Relaxed structures from a DFT study of Cl on O's site in amorphous In-Ga-Zn oxide (In:Ga:Zn = 2:3:1)

They can include metastable forms and reference structures, such as a clean host or a free molecule. Learned potentials proposed many of the starting structures, and made any amorphous part.

A periodic cell (ClGa36In24O101Zn12, charge -1), relaxed in HSE06:
174
Lattice="12.9499 0 0 0 12.9499 0 0 0 12.9499" pbc="T T T"
O 3.758 7.627 0.005
In 11.673 3.159 0.123
O 7.924 6.359 0.162
O 0.188 6.957 0.166
Zn 9.918 10.545 0.446
Ga 0.344 12.815 0.35
O 0.298 1.784 0.514
O 6.35 8.749 0.619
O 5.119 0.739 0.743
Zn 9.582 5.624 0.827
O 6.872 11.341 0.933
O 1.361 11.461 1.209
In 6.527 5.196 1.272
O 10.17 2.105 1.381
O 3.045 5.42 1.38
Ga 8.422 2.59 1.482
In 12.122 8.409 1.499
O 2.637 2.388 1.645
O 9.421 12.124 1.601
O 5.47 3.404 1.723
O 12.589 4.198 1.708
In 1.064 5.665 1.763
O 12.042 12.575 1.759
In 3.062 12.891 1.835
O 10.485 6.9 1.934
O 1.929 8.369 1.863
Ga 6.748 9.786 2.127
O 8.303 4.331 2.192
In 3.992 7.901 2.162
O 10.192 9.564 2.169
Ga 7.57 12.481 2.201
Ga 10.761 0.751 2.472
O 7.596 1.342 2.456
In 0.717 2.442 2.592
O 5.595 6.495 2.577
Zn 5.628 1.483 2.663
In 3.66 3.913 2.765
O 5.047 9.675 2.844
O 7.764 8.29 2.972
O 0.117 6.851 3.129
Ga 9.565 8.114 3.1
In 0.388 11.598 3.103
O 12.773 9.499 3.23
Ga 9.655 11.06 3.227
O 5.974 12.592 3.342
O 1.518 0.538 3.356
O 7.8 10.928 3.384
O 11.939 1.887 3.501
Zn 11.44 5.936 3.497
Ga 4.525 11.401 3.469
O 1.62 4.138 3.652
Ga 1.363 8.221 3.692
Ga 6.719 7.084 3.9
O 3.068 7.485 4.031
O 10.215 12.701 3.975
O 4.339 2.115 4.06
Ga 8.502 4.221 4.09
Cl 2.338 10.516 4.379
O 9.278 2.5 4.475
O 4.421 4.729 4.618
O 10.289 4.876 4.567
O 8.039 5.998 4.577
O 10.609 7.528 4.553
O 10.047 10.089 4.744
Zn 2.706 1.269 4.756
In 11.221 3.019 5.024
O 7.027 3.404 5.02
Zn 6.808 11.842 5.094
In 11.858 9.249 5.218
Ga 5.22 3.219 5.277
O 5.787 7.667 5.345
O 4.894 11.293 5.343
O 12.54 11.547 5.254
Ga 1.417 4.366 5.489
O 0.763 8.466 5.546
In 3.998 6.493 5.588
Ga 11.013 12.643 5.622
Ga 9.456 6.585 5.725
Ga 8.088 2.02 5.782
O 7.075 0.567 6.038
O 2.275 2.886 6.088
O 12.578 4.31 6.052
O 2 5.955 6.207
O 11.357 1.36 6.297
O 8.636 8.221 6.279
O 2.272 0.317 6.352
Ga 9.347 10.024 6.449
O 7.508 10.439 6.512
Ga 6.82 8.551 6.609
In 1.239 11.565 6.556
O 10.03 11.786 6.924
Ga 1.116 7.395 6.965
Ga 4.307 10.827 6.984
O 5.233 2.764 7.059
O 11.109 9.432 7.275
O 8.864 2.555 7.4
O 9.758 6.019 7.422
Zn 5.867 0.866 7.534
Ga 1.916 1.767 7.477
O 2.629 10.374 7.493
O 4.481 5.966 7.604
O 12.357 6.972 7.586
O 5.361 9.365 7.589
Ga 12.264 5.109 7.731
In 10.877 1.982 8.207
Ga 4.996 4.229 8.185
O 6.985 7.439 8.179
Zn 6.691 10.857 8.242
O 5.148 12.083 8.15
O 2.152 7.779 8.429
O 0.364 11.803 8.406
O 0.327 1.83 8.488
In 11.355 11.227 8.481
Ga 8.706 6.975 8.587
O 0.86 4.851 8.706
O 11.29 3.938 8.776
O 2.956 1.161 8.894
Ga 7.792 2.763 8.898
Ga 11.559 8.052 8.936
In 5.083 7.761 9
O 7.108 1.05 9.111
O 3.454 3.893 9.109
O 10.951 0.254 9.241
O 6.556 4.129 9.166
In 2.614 5.833 9.157
O 9.701 8.452 9.286
In 2.122 9.73 9.494
O 12.651 9.412 9.629
O 8.019 10.993 9.576
In 1.121 0.244 9.833
Zn 0.345 3.361 9.848
Zn 4.329 12.708 9.951
O 9.112 3.003 10.132
O 8.619 5.946 10.126
O 4.039 9.133 10.128
Ga 3.301 2.484 10.258
O 4.553 6.141 10.276
O 11.649 6.659 10.297
O 2.586 11.736 10.301
Ga 7.495 12.655 10.323
Ga 9.174 9.826 10.411
In 10.351 4.825 10.485
O 10.683 10.939 10.575
In 6.661 5.655 10.722
O 4.784 1.596 10.834
O 1.499 2.101 10.915
O 6.544 7.859 11.012
Ga 10.796 12.899 11.026
O 1.887 6.178 11.147
O 5.937 12.08 11.082
O 8.891 0.186 11.397
O 12.472 4.317 11.417
Ga 0.069 6.094 11.416
Ga 12.501 10.209 11.36
O 1.382 9.67 11.628
O 12.663 12.251 11.562
O 10.928 1.67 11.738
Ga 9.101 2.066 11.703
In 4.935 9.043 11.974
O 3.336 3.433 12.091
O 8.879 9.364 12.149
In 3.639 5.574 12.231
O 5.699 4.776 12.339
Zn 2.46 11.272 12.268
O 9.988 4.298 12.504
Ga 7.651 8.05 12.503
In 5.379 2.55 12.608
O 7.645 2.531 12.74
O 2.322 0.322 12.787
Ga 2.075 2.176 12.77
Zn 1.838 8.227 12.848
O 11.682 9.733 12.908
O 4.218 10.782 12.861
Ga 5.523 12.079 12.872
